Relaxed point defects in BiISr2 (R-3m)

Each is one defect in a periodic cell, named by the atoms that it adds and removes. Nearby atoms may have rearranged, and its site needn't be the most stable one. Unless it was free, the lattice is the bulk crystal's, which may come from another functional.

One I vacancy (Bi16I15Sr32, net moment 1 μB), relaxed in r2SCAN+rVV10:
63
Lattice="9.7742 -5.6432 -7.787 0 11.2863 -7.787 19.5484 11.2863 -7.787" pbc="T T T"
Sr 19.548 8.443 -17.316
Sr 14.639 8.452 -17.279
Sr 24.458 8.452 -17.279
Sr 17.086 12.708 -17.316
Sr 22.011 12.708 -17.316
Sr 19.548 16.955 -17.279
Bi 17.107 9.877 -15.644
Bi 21.99 9.877 -15.644
Bi 19.548 14.106 -15.644
Sr 19.548 11.286 -13.955
Sr 12.213 7.051 -13.887
Sr 17.1 7.073 -13.915
Sr 21.997 7.073 -13.915
Sr 26.884 7.051 -13.887
Sr 14.675 11.273 -13.915
Sr 24.421 11.273 -13.915
Sr 17.124 15.513 -13.915
Sr 21.973 15.513 -13.915
Sr 19.548 19.757 -13.887
I 7.352 4.245 -11.655
I 12.197 4.245 -11.655
I 17.064 4.302 -11.68
I 22.032 4.302 -11.68
I 9.774 8.44 -11.655
I 14.661 8.465 -11.68
I 19.548 8.489 -11.706
I 12.258 12.627 -11.68
I 17.126 12.685 -11.706
I 21.971 12.685 -11.706
I 14.742 16.929 -11.68
Sr 9.774 -2.827 -9.474
Sr 2.439 9.878 -9.474
Sr 17.11 9.878 -9.474
Sr 7.35 1.416 -9.446
Sr 12.199 1.416 -9.446
Sr 9.774 5.643 -9.406
Sr 4.901 5.657 -9.446
Sr 14.647 5.657 -9.446
Sr 7.326 9.856 -9.446
Sr 12.223 9.856 -9.446
Bi 7.335 -1.418 -7.787
Bi 12.213 -1.418 -7.787
Bi 4.887 2.822 -7.787
Bi 14.661 2.822 -7.787
Bi 2.439 7.061 -7.787
Bi 17.109 7.061 -7.787
Bi 4.879 11.286 -7.787
Bi 9.774 11.286 -7.787
Bi 14.67 11.286 -7.787
Bi 9.774 2.824 -7.717
Bi 7.332 7.053 -7.717
Bi 12.216 7.053 -7.717
Sr 9.774 -0.026 -6.082
Sr 4.865 8.478 -6.082
Sr 14.684 8.478 -6.082
Sr 7.312 4.222 -6.045
Sr 12.236 4.222 -6.045
Sr 9.774 8.486 -6.045
I 4.887 -2.822 -3.893
I 7.29 1.341 -3.893
I 0 5.643 -3.893
I 4.806 5.643 -3.893
Bi 0 0 0
